Relaxed point defects in TlLaTiO4 (P4/nmm)

Each is one defect in a periodic cell, named by the atoms that it adds and removes. Nearby atoms may have rearranged, and its site needn't be the most stable one. Unless it was free, the lattice is the bulk crystal's, which may come from another functional.

Ti in place of one O atom (La16O63Ti17Tl16, charge +5, atomic moments summing to 0.8 μB), relaxed in r2SCAN+rVV10:
112
Lattice="7.5341 7.5341 0 -7.5341 7.5341 0 0 0 14.6601" pbc="T T T"
Tl 0.359 0.942 0.259
Tl 1.01 4.741 1.216
Tl 0.877 8.478 1.216
Tl 4.669 8.472 1.205
Tl 1.011 12.214 1.219
Tl -2.846 4.817 1.299
Tl -2.844 12.127 1.305
Tl -2.937 8.469 1.394
O -0.985 3.252 1.872
O -0.985 13.703 1.87
O -0.85 6.458 1.986
O 2.868 6.788 1.983
O 2.871 10.164 1.982
O -0.848 10.494 1.989
O -4.995 7.171 2.378
O -4.993 9.783 2.382
Ti -6.271 8.479 2.964
O -0.753 0.943 3.4
Ti -0.989 2.907 3.595
Ti -0.989 14.048 3.592
Ti -0.859 6.592 3.734
Ti 2.853 6.681 3.725
Ti 2.853 10.273 3.724
Ti -0.859 10.361 3.738
Ti 2.902 2.957 4.092
O 2.849 4.745 4.142
Ti -4.632 6.461 4.087
O 2.849 12.208 4.138
O 0.915 2.573 4.235
O 0.995 6.59 4.235
O -2.795 6.675 4.179
O 4.767 6.657 4.186
O -6.618 6.85 4.235
O -0.861 8.476 4.155
O -2.794 10.279 4.184
O 4.767 10.298 4.188
O 0.996 10.364 4.237
O -0.883 4.695 4.305
O 2.849 8.477 4.338
O -0.881 12.261 4.305
La 0.945 4.784 5.947
La 0.967 8.475 5.94
La 0.945 12.169 5.946
La -2.736 4.602 5.954
La 4.8 4.818 5.954
La -2.634 8.475 5.979
La 4.685 8.476 6.01
La 0.773 0.945 6.137
O -4.705 6.734 6.076
O -4.704 10.212 6.079
O -1.004 2.667 6.444
O 2.885 6.496 6.413
O -0.888 6.627 6.407
O 6.53 6.754 6.445
O -0.883 10.322 6.407
O 2.887 10.459 6.413
O 0.908 4.664 8.234
O -2.849 8.473 8.248
O 0.909 12.291 8.233
O -2.757 4.736 8.258
O 1.02 8.471 8.288
O 4.617 8.48 8.332
O -2.753 12.214 8.258
O -6.513 8.475 8.364
La -4.685 6.608 8.813
La -0.91 6.573 8.828
La 2.837 6.618 8.826
La -4.684 10.343 8.814
La 2.837 10.331 8.825
La -0.906 10.375 8.825
La -0.955 2.851 8.874
La -0.951 14.101 8.874
O 0.971 2.828 10.445
O -4.698 4.728 10.381
O 2.836 4.69 10.382
O -6.562 6.588 10.447
O -2.824 6.6 10.434
O -4.678 8.477 10.432
O -0.934 8.476 10.417
O -2.822 10.351 10.43
O -0.927 0.942 10.454
O -2.819 2.843 10.509
O 0.958 6.582 10.473
O 4.715 6.576 10.505
O 2.828 8.476 10.545
O 0.96 10.368 10.471
O -0.934 4.706 10.556
O -0.933 12.247 10.553
Ti -2.851 4.736 10.935
Ti -6.566 8.475 10.909
Ti -2.801 8.475 10.935
Ti 0.94 8.475 10.945
Ti -2.849 12.215 10.929
Ti 0.976 4.704 10.964
Ti 4.713 8.475 10.969
Ti 0.976 12.243 10.963
O 1.062 4.685 12.721
O 4.604 4.661 12.705
O -2.932 4.754 12.71
O -6.504 8.475 12.672
O -2.752 8.477 12.7
O 0.847 8.476 12.711
O 4.776 8.474 12.724
O 1.062 12.261 12.72
Tl -1.135 3.068 13.2
Tl -1.135 13.881 13.2
Tl 2.773 6.624 13.41
Tl -0.95 6.661 13.418
Tl -0.949 10.289 13.42
Tl 2.773 10.321 13.407
Tl -4.675 6.569 13.454
Tl -4.669 10.381 13.457

Ti in place of one O atom (La16O63Ti17Tl16, charge -1, atomic moments summing to 3.2 μB), loosely relaxed in r2SCAN+rVV10:
112
Lattice="7.5341 7.5341 0 -7.5341 7.5341 0 0 0 14.6601" pbc="T T T"
Tl 0.941 12.423 1.142
Tl -2.824 4.657 1.157
Tl -2.959 8.411 1.197
Tl 4.83 8.413 1.206
Tl -2.84 12.193 1.162
Tl 0.934 4.701 1.279
Tl 0.932 8.559 1.304
Tl 0.937 1.171 1.854
O -4.77 6.564 2.027
O -0.834 6.552 1.984
O 2.71 6.583 1.983
O -1.074 10.399 1.979
O 2.957 10.366 1.979
O -0.874 14.071 2.022
O -1.155 2.9 2.051
O -4.49 10.404 2.053
Ti -0.926 6.602 3.74
Ti 2.81 6.606 3.739
Ti -0.951 10.373 3.731
Ti 2.836 10.366 3.731
Ti -1.006 2.864 3.809
Ti -4.701 6.572 3.782
Ti -4.639 10.394 3.811
Ti -0.945 14.103 3.776
O 0.944 2.817 4.056
O 0.942 10.361 4.12
O -0.948 0.948 4.194
O -2.811 6.591 4.18
O 4.699 6.594 4.172
O -4.696 8.483 4.218
O -0.94 8.483 4.193
O 2.824 8.482 4.215
O -4.702 4.701 4.255
O -0.942 4.727 4.28
O 2.829 4.727 4.262
O -6.59 6.597 4.29
O 0.943 6.593 4.292
O -0.944 12.238 4.271
O -2.8 10.374 4.361
O 4.687 10.371 4.357
La 0.941 0.977 5.865
La -2.826 4.748 5.918
La 0.946 4.688 5.894
La 4.71 4.756 5.918
La -2.808 8.449 5.897
La 0.938 8.51 5.886
La 4.703 8.45 5.895
La 0.944 12.208 5.891
O -0.821 2.821 6.367
O 2.707 2.844 6.368
O -4.602 6.584 6.391
O -1.028 6.628 6.412
O 2.916 6.607 6.412
O 6.488 6.611 6.391
O -0.823 10.337 6.411
O 2.707 10.359 6.41
O -6.584 8.404 8.194
O 0.951 8.364 8.247
O 0.934 12.365 8.245
O -2.788 4.593 8.287
O 0.936 4.774 8.262
O -2.87 8.611 8.259
O 4.742 8.614 8.258
O -2.849 12.13 8.286
La -0.943 2.816 8.771
La -4.759 6.628 8.756
La -0.895 6.589 8.761
La 2.78 6.599 8.763
La -4.703 10.348 8.772
La -0.977 10.363 8.752
La 2.86 10.353 8.753
La -0.884 14.159 8.757
O -2.828 6.606 10.281
O 4.715 6.607 10.279
O 0.942 10.352 10.311
O 0.944 2.813 10.425
O -4.711 4.72 10.37
O -0.938 4.713 10.436
O 2.823 4.715 10.427
O -0.934 8.48 10.387
O 2.819 8.48 10.401
O -0.937 12.257 10.383
O -0.929 0.945 10.464
O -2.83 2.831 10.541
O -6.589 6.603 10.511
O 0.942 6.594 10.509
O -4.718 8.48 10.469
O -2.817 10.367 10.542
Ti -2.829 4.741 10.83
Ti 4.712 4.742 10.83
Ti 0.943 4.692 10.928
Ti -2.815 8.462 10.882
Ti 0.941 8.491 10.891
Ti 4.702 8.461 10.886
Ti 0.945 12.216 10.866
Ti 0.943 0.949 10.992
O -2.935 4.986 12.595
O 4.804 4.989 12.596
O -2.727 8.279 12.632
O 4.62 8.276 12.635
O 0.951 12.029 12.611
O 0.947 4.686 12.686
O 0.931 8.598 12.655
Tl -4.553 6.488 13.212
Tl 6.432 6.478 13.213
Tl -0.892 6.522 13.444
Tl 2.773 6.526 13.448
Tl -0.99 10.311 13.383
Tl 2.867 10.306 13.384
Tl -0.91 2.774 13.488
Tl -4.756 10.306 13.487
Ti -6.599 8.17 13.8

Ti in place of one O atom (La16O63Ti17Tl16, charge -3, atomic moments summing to 2 μB), loosely relaxed in r2SCAN+rVV10:
112
Lattice="7.5341 7.5341 0 -7.5341 7.5341 0 0 0 14.6601" pbc="T T T"
Tl 0.943 12.507 1.044
Tl -2.827 4.642 1.075
Tl -3.092 8.38 1.085
Tl 4.902 8.382 1.133
Tl -2.826 12.177 1.083
Tl 0.941 4.653 1.203
Tl 0.913 8.581 1.269
Tl 0.91 1.145 1.86
O -0.838 6.536 1.974
O 2.723 6.577 1.975
O 2.96 10.349 1.97
O -1.069 10.396 1.973
O -1.125 2.897 2.076
O -4.796 6.595 2.081
O -4.525 10.397 2.075
O -0.865 14.089 2.086
Ti -0.93 6.596 3.72
Ti 2.809 6.602 3.723
Ti -0.955 10.369 3.717
Ti 2.836 10.362 3.715
Ti -1.002 2.868 3.826
Ti -4.702 6.574 3.823
Ti -4.646 10.393 3.824
Ti -0.949 14.101 3.828
O 0.942 2.827 4.109
O 0.942 10.351 4.125
O -0.952 0.954 4.238
O -2.806 6.589 4.204
O 4.688 6.591 4.205
O -0.937 8.478 4.191
O 2.82 8.478 4.216
O -0.944 4.731 4.298
O 2.826 4.73 4.275
O -6.591 6.595 4.346
O 0.941 6.591 4.283
O -4.695 8.488 4.266
O -0.947 12.227 4.297
O 2.83 12.226 4.268
O -2.8 10.372 4.364
O 4.684 10.37 4.361
La 0.939 0.995 5.878
La -2.822 4.743 5.928
La 0.945 4.696 5.906
La 4.698 4.745 5.929
La -2.796 8.452 5.9
La 0.94 8.496 5.881
La 4.686 8.453 5.9
La 0.947 12.189 5.894
O -0.838 2.839 6.393
O 2.721 2.868 6.395
O -4.589 6.576 6.398
O -1.008 6.627 6.431
O 2.892 6.599 6.432
O 6.474 6.61 6.397
O -0.828 10.313 6.419
O 2.715 10.344 6.419
O -6.587 8.432 8.175
O 0.957 8.369 8.235
O -2.858 8.611 8.25
O 0.931 12.337 8.224
O -2.782 4.594 8.286
O 0.94 4.755 8.278
O 4.73 8.612 8.251
O -2.854 12.125 8.285
La -0.927 2.811 8.801
La -4.758 6.641 8.753
La -0.892 6.589 8.774
La 2.78 6.596 8.776
La -4.716 10.344 8.8
La 2.856 10.339 8.756
La -0.97 10.352 8.757
La -0.885 14.17 8.755
O -4.715 4.714 10.334
O -2.825 6.608 10.267
O 4.715 6.611 10.265
O 0.943 10.349 10.311
O -0.931 12.252 10.349
O -0.935 0.94 10.432
O -0.943 4.72 10.444
O 2.832 4.725 10.446
O -6.587 6.593 10.422
O -4.707 8.475 10.433
O -0.934 8.478 10.382
O 2.822 8.477 10.404
O 0.946 2.816 10.463
O 0.941 6.597 10.483
O -2.809 10.371 10.544
O 4.699 10.366 10.537
Ti -2.84 4.746 10.823
Ti 4.729 4.754 10.833
Ti 0.946 12.222 10.849
Ti 0.943 4.686 10.935
Ti -2.825 8.465 10.889
Ti 0.941 8.486 10.9
Ti 4.719 8.464 10.893
Ti -6.586 8.442 11.094
O -2.989 5.009 12.572
O 4.88 5.032 12.579
O -2.698 8.288 12.633
O 4.602 8.285 12.639
O 0.954 12.011 12.59
O 0.94 4.742 12.687
O 0.93 8.585 12.658
Tl -4.651 6.515 13.159
Tl -0.987 14.078 13.176
Tl 2.751 2.781 13.433
Tl -1.018 10.325 13.399
Tl 2.893 10.317 13.404
Tl -0.872 2.752 13.462
Tl -0.936 6.494 13.477
Tl 2.821 6.498 13.477
Ti -6.564 8.211 13.846

Ti in place of one La atom (La15O64Ti17Tl16, charge +1), loosely relaxed in r2SCAN+rVV10:
112
Lattice="7.5341 7.5341 0 -7.5341 7.5341 0 0 0 14.6601" pbc="T T T"
Tl 0.949 8.481 1.104
Tl -6.587 8.479 1.153
Tl 0.935 4.654 1.329
Tl -2.88 8.468 1.329
Tl 4.772 8.467 1.337
Tl 0.934 12.304 1.341
Tl -2.828 4.706 1.498
Tl -2.835 12.231 1.502
O -0.885 6.654 1.949
O 2.77 6.622 1.952
O -0.908 10.296 1.951
O 2.795 10.33 1.955
O -0.803 2.661 2.159
O 2.683 2.687 2.154
O -4.871 6.728 2.155
O 6.754 6.757 2.163
Ti -0.913 6.623 3.712
Ti 2.795 6.619 3.715
Ti -0.916 10.327 3.715
Ti 2.798 10.334 3.719
Ti -0.948 2.831 3.91
Ti 2.832 2.831 3.907
Ti -4.704 6.587 3.906
Ti 6.587 6.587 3.912
O -0.894 4.715 4.124
O 2.776 4.716 4.145
O -2.819 6.64 4.127
O 4.702 6.64 4.134
O -2.819 10.314 4.146
O -0.893 12.236 4.13
O 0.94 6.61 4.24
O -0.925 8.474 4.241
O 2.804 8.476 4.224
O 0.94 10.34 4.225
O 4.703 10.31 4.154
O 2.776 12.238 4.15
O -0.815 0.943 4.597
O 0.942 2.699 4.581
O -6.591 6.717 4.596
O -4.836 8.477 4.576
Ti -6.59 8.476 5.502
La -2.825 4.716 5.908
La 0.935 4.748 5.943
La 4.704 4.713 5.911
La -2.783 8.468 5.939
La 0.938 8.486 5.916
La 4.655 8.464 5.94
La 0.94 12.186 5.939
O -1.149 3.072 6.373
O -4.461 6.39 6.371
O -0.933 6.593 6.403
O 2.813 6.617 6.399
O 2.813 10.339 6.401
O -0.925 10.362 6.402
O -4.485 10.574 6.371
O -1.167 13.892 6.367
O 0.931 0.936 7.305
O -2.838 4.699 8.326
O 4.7 4.701 8.324
O 0.951 4.759 8.276
O -2.77 8.486 8.276
O 0.936 8.469 8.308
O 4.676 8.485 8.273
O 0.958 12.205 8.274
La -1.003 2.891 8.686
La 2.887 2.889 8.686
La -4.644 6.536 8.682
La -1.006 14.061 8.678
La -0.923 6.613 8.794
La 2.81 6.606 8.786
La -0.921 10.34 8.79
La 2.812 10.341 8.79
O -0.899 0.942 10.257
O 0.941 2.785 10.252
O -6.592 6.635 10.256
O -4.749 8.477 10.251
O -2.816 2.825 10.433
O -4.708 4.718 10.43
O -0.941 4.703 10.414
O 2.827 4.702 10.431
O -2.832 6.591 10.418
O 4.718 6.593 10.415
O -2.83 10.361 10.431
O -0.94 12.251 10.41
O 0.943 6.578 10.49
O -0.955 8.476 10.491
O 2.841 8.474 10.476
O 0.943 10.375 10.479
Ti 0.945 0.944 10.872
Ti -2.823 4.71 10.885
Ti 0.942 4.663 10.856
Ti -2.871 8.476 10.855
Ti 0.945 8.477 10.924
Ti 4.754 8.474 10.855
Ti -2.821 12.245 10.882
Ti 0.94 12.288 10.856
O 0.95 0.948 12.623
O 0.932 4.576 12.623
O -2.96 8.469 12.622
O 4.828 8.465 12.623
O 0.928 12.363 12.623
O -2.814 4.716 12.662
O 0.952 8.483 12.686
O -2.81 12.255 12.659
Tl -0.95 6.58 13.295
Tl 2.844 6.583 13.3
Tl -0.949 10.376 13.299
Tl 2.843 10.377 13.294
Tl -0.955 2.839 13.432
Tl 2.847 2.845 13.424
Tl -4.691 6.578 13.429
Tl 6.578 6.578 13.434

Tl in place of one O atom (La16O63Ti16Tl17, charge +1), loosely relaxed in r2SCAN+rVV10:
112
Lattice="7.5341 7.5341 0 -7.5341 7.5341 0 0 0 14.6601" pbc="T T T"
Tl -2.828 4.703 1.245
Tl -2.828 12.236 1.246
Tl 0.94 4.57 1.262
Tl -2.962 8.472 1.262
Tl 4.836 8.47 1.265
Tl 0.94 12.381 1.257
Tl 0.938 8.476 1.435
Tl 0.938 0.941 1.863
O -1.036 2.919 2.045
O -4.617 6.505 2.045
O 6.497 6.498 2.046
O -0.979 6.552 1.975
O 2.866 6.551 1.977
O -4.617 10.448 2.047
O -0.977 10.402 1.977
O 2.862 10.4 1.975
Ti -0.946 6.588 3.734
Ti 2.831 6.586 3.737
Ti -0.947 10.366 3.737
Ti 2.83 10.364 3.735
Ti -0.963 2.846 3.81
Ti 2.845 2.844 3.812
Ti -4.688 6.572 3.81
Ti 6.573 6.573 3.81
O 0.942 6.594 4.185
O -0.939 8.476 4.184
O 2.823 8.476 4.184
O 0.942 10.358 4.189
O 0.941 2.842 4.27
O -0.949 4.719 4.273
O 2.833 4.718 4.276
O -2.814 6.585 4.276
O 4.699 6.585 4.278
O -4.691 8.475 4.268
O 6.575 8.476 4.269
O -2.815 10.366 4.276
O 4.698 10.367 4.274
O -0.949 12.234 4.276
O 2.833 12.233 4.275
O 0.942 14.109 4.268
La -2.823 4.706 5.901
La 0.94 4.742 5.897
La -6.591 8.472 5.894
La -2.795 8.477 5.898
La 0.942 8.474 5.873
La 4.679 8.481 5.898
La -2.824 12.241 5.901
La 0.942 12.215 5.898
O -0.943 2.83 6.404
O 2.827 2.827 6.404
O -4.702 6.587 6.406
O -0.918 6.616 6.408
O 2.8 6.621 6.407
O -0.915 10.335 6.408
O 2.801 10.334 6.409
O -0.944 14.123 6.405
O -2.826 4.715 8.315
O 0.945 4.731 8.277
O 4.708 4.714 8.314
O -2.796 8.469 8.278
O 0.941 8.481 8.275
O 4.687 8.472 8.278
O 0.947 12.214 8.278
O 0.94 0.945 8.358
La -0.975 2.858 8.728
La 2.859 2.858 8.729
La -4.677 6.558 8.732
La -0.917 6.615 8.75
La 2.799 6.618 8.749
La 6.563 6.562 8.73
La -0.92 10.336 8.75
La 2.805 10.341 8.751
O -2.823 2.825 10.425
O 0.943 2.838 10.398
O -4.708 4.71 10.433
O -0.94 4.708 10.421
O 2.825 4.709 10.425
O -2.824 6.592 10.435
O 0.942 6.604 10.441
O 4.71 6.592 10.431
O -4.695 8.476 10.388
O -0.93 8.476 10.439
O 2.815 8.478 10.434
O 6.58 8.476 10.395
O 0.943 10.35 10.445
O -2.826 10.359 10.425
O -0.94 12.244 10.424
O 0.943 14.114 10.397
Ti 0.943 0.942 10.561
Ti -2.822 4.707 10.811
Ti -2.825 12.242 10.808
Ti 0.942 4.728 10.879
Ti -2.806 8.476 10.878
Ti 0.943 8.476 10.909
Ti 4.689 8.476 10.878
Ti 0.942 12.226 10.884
O -2.812 4.698 12.625
O -2.793 8.481 12.649
O 4.669 8.479 12.648
O -2.826 12.237 12.622
O 0.938 4.746 12.65
O 0.944 8.472 12.693
O 0.936 12.212 12.654
Tl -1.145 3.016 13.192
Tl -4.489 6.378 13.185
Tl 6.376 6.385 13.19
Tl -4.503 10.559 13.187
Tl -6.583 8.458 13.449
Tl -0.879 6.647 13.456
Tl 2.762 6.646 13.456
Tl -0.883 10.295 13.457
Tl 2.761 10.292 13.457

Tl in place of one O atom (La16O63Ti16Tl17, charge +3), loosely relaxed in r2SCAN+rVV10:
112
Lattice="7.5341 7.5341 0 -7.5341 7.5341 0 0 0 14.6601" pbc="T T T"
Tl 0.938 4.696 1.285
Tl -2.835 8.474 1.281
Tl 4.712 8.473 1.283
Tl 0.938 12.248 1.283
Tl -2.826 4.702 1.428
Tl 4.706 4.705 1.428
Tl 0.937 8.472 1.351
Tl 0.937 0.938 1.566
O -0.917 2.8 1.989
O 2.8 2.798 1.988
O -4.73 6.616 1.988
O -0.94 6.597 1.979
O 2.823 6.597 1.979
O 6.613 6.616 1.988
O -0.937 10.352 1.978
O 2.82 10.352 1.978
Ti -0.936 6.598 3.746
Ti 2.819 6.598 3.747
Ti -0.936 10.352 3.746
Ti 2.818 10.352 3.746
Ti -0.947 2.829 3.763
Ti 2.831 2.829 3.762
Ti -4.703 6.586 3.761
Ti 6.586 6.585 3.762
O -0.93 0.941 4.233
O -2.826 2.825 4.212
O 0.942 2.812 4.236
O -4.707 4.708 4.212
O -0.943 4.708 4.208
O 2.826 4.708 4.212
O -6.592 6.603 4.233
O -2.825 6.591 4.216
O 0.941 6.595 4.222
O 4.708 6.591 4.215
O -4.721 8.475 4.235
O -0.938 8.475 4.222
O 2.822 8.475 4.223
O -2.825 10.36 4.213
O 0.942 10.356 4.223
O -0.943 12.242 4.209
La 0.942 0.94 5.84
La -2.821 4.707 5.865
La 0.937 4.723 5.893
La -2.806 8.479 5.892
La 0.941 8.476 5.889
La 4.694 8.476 5.893
La -2.821 12.241 5.866
La 0.94 12.226 5.893
O -0.947 2.827 6.396
O 2.829 2.828 6.398
O -4.706 6.591 6.398
O -0.947 6.588 6.405
O 2.828 6.588 6.404
O 6.59 6.589 6.397
O -0.944 10.364 6.405
O 2.83 10.363 6.405
O -2.83 4.711 8.307
O 0.945 4.713 8.286
O -2.814 8.476 8.287
O 0.941 8.474 8.297
O 4.705 8.476 8.288
O -2.825 12.241 8.307
O 0.948 12.238 8.286
O 0.939 0.945 8.371
La -1.035 2.92 8.721
La 2.916 2.917 8.726
La -4.618 6.505 8.727
La -1.032 14.033 8.723
La -0.92 6.611 8.761
La 2.803 6.614 8.762
La -0.913 10.339 8.761
La 2.802 10.337 8.763
Ti 0.942 0.943 10.229
O -0.938 0.942 10.421
O 0.942 2.822 10.424
O -6.592 6.597 10.422
O -4.711 8.477 10.419
O -2.826 2.833 10.463
O -4.7 4.707 10.462
O -0.947 4.71 10.458
O 2.833 4.71 10.46
O -2.822 6.584 10.465
O 0.942 6.593 10.46
O 4.709 6.585 10.461
O -0.941 8.475 10.46
O 2.826 8.476 10.457
O -2.823 10.367 10.465
O 0.943 10.36 10.463
O -0.947 12.242 10.46
Ti -2.823 4.708 10.872
Ti 0.943 4.713 10.908
Ti 4.71 4.71 10.871
Ti -2.822 8.476 10.907
Ti 0.942 8.477 10.901
Ti 4.705 8.475 10.905
Ti 0.943 12.241 10.91
O -2.817 4.705 12.698
O 0.941 4.684 12.678
O 4.709 4.713 12.697
O -2.854 8.472 12.678
O 0.942 8.476 12.686
O 4.728 8.473 12.676
O 0.942 12.269 12.681
Tl -6.579 8.465 13.166
Tl -1.211 3.085 13.356
Tl -4.423 6.319 13.373
Tl 6.314 6.329 13.366
Tl -0.849 6.676 13.421
Tl 2.732 6.679 13.425
Tl -0.853 10.271 13.419
Tl 2.736 10.271 13.42
Tl -4.433 10.632 13.368

Tl in place of one O atom (La16O63Ti16Tl17, charge -1), loosely relaxed in r2SCAN+rVV10:
112
Lattice="7.5341 7.5341 0 -7.5341 7.5341 0 0 0 14.6601" pbc="T T T"
Tl 0.94 4.663 1.199
Tl 0.942 8.444 1.187
Tl -2.856 8.461 1.235
Tl 4.742 8.464 1.233
Tl 0.942 12.229 1.246
Tl -2.722 4.585 1.292
Tl -2.929 12.119 1.299
Tl 0.942 0.958 1.354
O -0.933 6.633 1.951
O 2.818 6.629 1.951
O -0.892 10.312 1.958
O 2.778 10.32 1.956
O -0.774 2.705 2.089
O 2.662 2.711 2.088
O -4.843 6.758 2.059
O 6.728 6.763 2.061
Ti -0.942 6.606 3.715
Ti 2.823 6.607 3.715
Ti -0.933 10.357 3.719
Ti 2.818 10.359 3.717
Ti -0.919 2.818 3.833
Ti 2.805 2.82 3.833
Ti -4.726 6.618 3.803
Ti 6.608 6.618 3.804
O -0.935 4.727 4.201
O 2.82 4.728 4.205
O -2.824 6.611 4.202
O 0.942 6.613 4.185
O 4.708 6.614 4.2
O -0.934 8.482 4.214
O 2.818 8.483 4.207
O -2.817 10.359 4.192
O 0.942 10.359 4.214
O 4.703 10.359 4.189
O -0.929 12.249 4.179
O 2.813 12.248 4.185
O -6.592 6.61 4.344
O -0.929 0.948 4.359
O 0.943 2.829 4.385
O -4.719 8.483 4.352
La -2.834 4.718 5.851
La 4.72 4.721 5.85
La 0.942 4.781 5.889
La -6.586 8.472 5.918
La -2.784 8.482 5.89
La 0.946 8.481 5.863
La 4.659 8.487 5.889
La 0.939 12.215 5.888
O -1.004 2.876 6.391
O -4.682 6.563 6.406
O -0.924 6.609 6.377
O 2.807 6.614 6.377
O -4.648 10.404 6.393
O -0.937 10.376 6.38
O 2.821 10.375 6.38
O -0.971 14.095 6.405
O -2.831 4.734 8.238
O 4.709 4.737 8.238
O 0.945 4.778 8.23
O -2.742 8.467 8.232
O 0.938 8.497 8.241
O 4.637 8.473 8.231
O 0.946 12.219 8.242
O 0.937 0.951 8.375
La -1.028 2.932 8.725
La 2.911 2.93 8.723
La -4.634 6.515 8.747
La 6.516 6.518 8.747
La -0.923 6.639 8.761
La 2.807 6.642 8.759
La -0.91 10.344 8.765
La 2.795 10.345 8.765
Ti 0.941 0.979 10.342
O 0.943 2.876 10.313
O -4.681 8.5 10.301
O 6.564 8.5 10.307
O -2.836 2.838 10.384
O -0.942 4.739 10.397
O 2.828 4.739 10.399
O -6.592 6.599 10.388
O -2.815 6.602 10.434
O 0.944 6.619 10.438
O 4.7 6.603 10.436
O 2.82 8.491 10.45
O -2.812 10.372 10.382
O 0.942 10.363 10.439
O -0.939 12.238 10.414
O 2.824 12.237 10.421
O -0.935 8.49 10.457
Ti -2.824 4.713 10.892
Ti 0.943 4.735 10.893
Ti 4.711 4.712 10.892
Ti -2.829 8.49 10.903
Ti 4.711 8.491 10.905
Ti 0.941 12.246 10.932
Ti 0.943 8.492 10.951
O -2.781 4.649 12.642
O 0.937 4.732 12.647
O -2.865 12.179 12.641
O -2.843 8.525 12.657
O 0.949 8.483 12.708
O 4.711 8.527 12.659
O 0.934 12.173 12.68
Tl -6.599 8.154 13.057
Tl -0.993 6.571 13.384
Tl 2.881 6.573 13.386
Tl -0.972 10.353 13.435
Tl 2.858 10.359 13.438
Tl -1.04 2.902 13.619
Tl -4.609 10.437 13.616
Tl -4.505 6.304 13.924
Tl -1.14 13.83 13.928

Tl in place of one O atom (La16O63Ti16Tl17, charge -3), loosely relaxed in r2SCAN+rVV10:
112
Lattice="7.5341 7.5341 0 -7.5341 7.5341 0 0 0 14.6601" pbc="T T T"
Tl 0.938 4.623 1.175
Tl -2.951 8.472 1.194
Tl 0.934 8.471 1.168
Tl 4.819 8.471 1.204
Tl 0.938 12.326 1.175
Tl -2.829 4.704 1.286
Tl 4.705 4.706 1.288
Tl 0.936 0.94 1.731
O -0.905 6.616 1.965
O 2.791 6.624 1.965
O -0.899 10.337 1.966
O 2.786 10.326 1.963
O -0.941 2.866 2.075
O 2.83 2.854 2.075
O -4.702 6.564 2.074
O -0.945 14.085 2.077
Ti -0.934 6.599 3.722
Ti 2.818 6.601 3.723
Ti -0.933 10.352 3.723
Ti 2.818 10.35 3.72
Ti -0.948 2.839 3.823
Ti 2.832 2.837 3.823
Ti -4.701 6.58 3.822
Ti -0.947 14.112 3.824
O 2.826 4.73 4.247
O -2.806 6.591 4.239
O 0.942 6.602 4.212
O 4.691 6.591 4.239
O -0.933 8.475 4.209
O 2.818 8.476 4.211
O 0.943 10.35 4.214
O -2.805 10.36 4.238
O 4.69 10.36 4.235
O 2.825 12.22 4.244
O 0.943 2.844 4.316
O -0.94 4.73 4.25
O -4.692 8.475 4.298
O 6.576 8.476 4.296
O -0.94 12.221 4.252
O 0.943 14.106 4.315
La -2.824 4.707 5.885
La 0.941 4.749 5.89
La -6.591 8.475 5.895
La -2.79 8.475 5.887
La 0.945 8.476 5.879
La 4.671 8.477 5.887
La -2.824 12.242 5.886
La 0.945 12.201 5.891
O -0.981 2.852 6.384
O -4.669 6.559 6.384
O -0.919 6.619 6.397
O 2.804 6.613 6.397
O 6.557 6.567 6.384
O -0.918 10.331 6.397
O 2.807 10.34 6.397
O -4.671 10.39 6.384
O 0.941 0.943 8.224
O -2.828 4.709 8.242
O 0.945 4.74 8.218
O 4.707 4.708 8.241
O -2.782 8.474 8.219
O 0.94 8.476 8.24
O 4.672 8.477 8.219
O 0.947 12.211 8.219
La -0.964 2.85 8.736
La 2.848 2.848 8.736
La -4.686 6.568 8.736
La -0.961 14.103 8.736
La -0.925 6.614 8.761
La 2.808 6.615 8.76
La -0.922 10.336 8.761
La 2.81 10.337 8.76
O 0.943 2.838 10.346
O -4.698 8.476 10.335
O 6.583 8.476 10.336
O 0.943 14.113 10.347
O -0.932 4.719 10.363
O 2.816 4.719 10.369
O -2.819 6.602 10.373
O 0.942 6.602 10.422
O 4.706 6.602 10.369
O -0.937 8.475 10.436
O 2.823 8.476 10.433
O -2.819 10.349 10.372
O 0.943 10.349 10.421
O 4.705 10.349 10.374
O -0.931 12.233 10.363
O 2.817 12.232 10.371
Ti -6.591 8.475 10.697
Ti -2.823 4.708 10.82
Ti -2.823 12.243 10.816
Ti 0.941 4.709 10.891
Ti -2.834 8.476 10.895
Ti 0.944 8.476 10.943
Ti 4.719 8.474 10.894
Ti 0.942 12.242 10.892
O -2.818 4.71 12.562
O 0.933 4.762 12.642
O -2.807 8.475 12.648
O 4.683 8.467 12.647
O -2.819 12.243 12.559
O 0.934 12.182 12.643
O 0.946 8.478 12.694
Tl -1.024 6.548 13.418
Tl 2.906 6.546 13.418
Tl -6.59 8.474 13.375
Tl -1.026 10.402 13.42
Tl 2.908 10.4 13.42
Tl -1.076 2.993 13.713
Tl 2.955 3.002 13.704
Tl -4.581 6.411 13.707
Tl -1.078 13.955 13.713
